Relaxed crystal structures

SmMo6Se8 (R-3), relaxed in r2SCAN:
{"group": "R-3", "cell": {"a": 9.523, "c": 11.923}, "sites": [["Sm", "3a", 0, 0, 0], ["Mo", "18f", 0.0161, 0.1687, 0.4071], ["Se", "6c", 0, 0, 0.2396], ["Se", "18f", 0.0036, 0.6279, 0.7492]]}

LiMo6Se8 (R-3), relaxed in PBEsol:
{"group": "R-3", "cell": {"a": 9.502, "c": 11.299}, "sites": [["Li", "3a", 0, 0, 0], ["Mo", "18f", 0.019, 0.171, 0.3986], ["Se", "6c", 0, 0, 0.2222], ["Se", "18f", -0.0028, 0.6244, 0.7504]]}

CuMo6Se8 (R-3), relaxed in r2SCAN:
{"group": "R-3", "cell": {"a": 9.899, "c": 10.901}, "sites": [["Cu", "3a", 0, 0, 0], ["Mo", "18f", 0.0166, 0.1639, 0.3974], ["Se", "6c", 0, 0, 0.2107], ["Se", "18f", -0.0143, 0.6164, 0.7448]]}

ZnMo6Se8 (R-3), relaxed in r2SCAN:
{"group": "R-3", "cell": {"a": 9.905, "c": 10.948}, "sites": [["Zn", "3a", 0, 0, 0], ["Mo", "18f", 0.0176, 0.1652, 0.3992], ["Se", "6c", 0, 0, 0.2147], ["Se", "18f", -0.0126, 0.6145, 0.7423]]}

MgMo6Se8 (R-3), relaxed in r2SCAN:
{"group": "R-3", "cell": {"a": 9.721, "c": 11.336}, "sites": [["Mg", "3a", 0, 0, 0], ["Mo", "18f", 0.0182, 0.1669, 0.4023], ["Se", "6c", 0, 0, 0.2246], ["Se", "18f", -0.0045, 0.6195, 0.7455]]}
